Relaxed structures: Pm-3m TmMg(110) on Fm-3m TaN(100)

3 cells of TmMg(110) on 6 of TaN(100), with [1-11] along [011]; the film is strained by +1.7% and −4.1% in the plane and +0.2% along its normal. The learned potential PET-MAD placed the film on the substrate, for up to three pairs of terminations. DFT then relaxed up to 6 Å on each side of the interface, with the rest of the substrate held and the rest of the film rigid, and the same atoms of each slab alone.

The interface (15 Mg, 36 N, 36 Ta and 15 Tm atoms), relaxed in r2SCAN+rVV10:
102
Lattice="6.2063 0 0 0 9.3095 0 0 0 38.4" pbc="T T F"
N 2.826 3.003 6.903
N 5.929 3.003 6.903
N 2.826 6.106 6.903
N 5.929 6.106 6.903
N 2.826 9.209 6.903
N 5.929 9.209 6.903
Ta 1.272 1.448 7.264
Ta 4.376 1.448 7.264
Ta 1.272 4.551 7.264
Ta 4.376 4.551 7.264
Ta 1.272 7.654 7.264
Ta 4.376 7.654 7.264
Ta 2.865 3.025 9.19
Ta 5.969 3.025 9.19
Ta 2.865 6.128 9.19
Ta 5.969 6.128 9.19
Ta 2.865 9.231 9.19
Ta 5.969 9.231 9.19
N 1.314 1.476 9.441
N 4.418 1.476 9.441
N 1.314 4.58 9.441
N 4.418 4.58 9.441
N 1.314 7.683 9.441
N 4.418 7.683 9.441
N 2.802 3.01 11.444
N 5.905 3.01 11.444
N 2.802 6.114 11.444
N 5.905 6.114 11.444
N 2.802 9.217 11.444
N 5.905 9.217 11.444
Ta 1.259 1.462 11.655
Ta 4.362 1.462 11.655
Ta 1.259 4.565 11.655
Ta 4.362 4.565 11.655
Ta 1.259 7.668 11.655
Ta 4.362 7.668 11.655
Ta 5.982 0.036 13.641
Ta 2.731 3.063 13.644
Ta 5.924 6.088 13.64
Ta 2.97 9.175 13.645
Ta 6.095 3.032 13.672
Ta 2.999 6.224 13.654
N 1.309 7.687 13.831
N 1.401 1.4 13.91
N 4.409 1.57 13.893
N 4.419 4.497 13.884
N 1.367 4.717 13.903
N 4.554 7.738 13.948
N 6.042 0.022 15.899
N 6.056 3.033 15.931
N 2.813 3.075 15.887
N 5.894 6.07 15.871
N 2.92 6.212 15.91
N 2.897 9.152 15.914
Ta 1.451 1.453 16.13
Ta 4.41 1.513 16.129
Ta 4.368 4.525 16.129
Ta 1.325 4.695 16.135
Ta 1.245 7.629 16.055
Ta 4.54 7.733 16.171
Ta 2.966 2.995 18.143
Ta 5.92 3.085 18.138
Ta 6.059 6.216 18.14
Ta 2.928 0.025 18.16
Ta 3.015 6.084 18.157
N 1.435 7.737 18.171
Ta 5.917 9.195 18.161
N 1.278 1.499 18.278
N 1.38 4.582 18.301
N 4.507 1.502 18.423
N 4.516 4.612 18.37
N 4.403 7.691 18.401
Mg 1.367 7.705 20.414
Tm 0.993 1.451 20.574
Mg 4.056 1.546 20.613
Tm 1.638 4.621 20.588
Mg 4.767 4.593 20.554
Tm 4.474 7.707 20.705
Mg 5.629 0.071 23.231
Mg 3.293 6.035 23.216
Tm 4.502 3.065 23.334
Tm 0.194 6.225 23.288
Tm 2.526 9.206 23.278
Mg 1.396 3.042 23.396
Tm 0.326 1.51 25.922
Mg 3.429 1.51 25.922
Tm 2.394 4.613 25.922
Mg 5.498 4.613 25.922
Mg 1.36 7.716 25.922
Tm 4.463 7.716 25.922
Mg 1.366 3.057 28.582
Mg 3.435 6.16 28.582
Mg 5.504 9.263 28.582
Tm 4.465 3.053 28.666
Tm 0.328 6.156 28.666
Tm 2.396 9.259 28.666
Tm 0.338 1.501 31.217
Tm 2.407 4.604 31.217
Tm 4.476 7.707 31.217
Mg 3.444 1.501 31.356
Mg 5.512 4.604 31.356
Mg 1.375 7.708 31.356

The strained slab of Pm-3m TmMg(110) alone (15 Mg and 15 Tm atoms), relaxed in r2SCAN+rVV10:
30
Lattice="6.2063 0 0 0 9.3095 0 0 0 24" pbc="T T F"
Mg 3.398 1.497 6.613
Mg 5.468 4.6 6.612
Mg 1.33 7.703 6.612
Tm 0.295 1.497 6.916
Tm 2.365 4.6 6.916
Tm 4.433 7.703 6.916
Tm 4.432 3.049 9.287
Tm 0.295 6.152 9.287
Tm 2.363 9.255 9.287
Mg 1.329 3.049 9.453
Mg 3.398 6.152 9.454
Mg 5.466 9.255 9.454
Tm 0.29 1.5 12.006
Mg 3.394 1.5 12.006
Tm 2.359 4.604 12.006
Mg 5.462 4.604 12.006
Mg 1.325 7.707 12.006
Tm 4.428 7.707 12.006
Mg 1.331 3.047 14.666
Mg 3.4 6.15 14.666
Mg 5.468 9.254 14.666
Tm 4.43 3.043 14.751
Tm 0.292 6.147 14.751
Tm 2.361 9.25 14.751
Tm 0.303 1.492 17.301
Tm 2.372 4.595 17.301
Tm 4.441 7.698 17.301
Mg 3.408 1.492 17.441
Mg 5.477 4.595 17.441
Mg 1.34 7.698 17.441
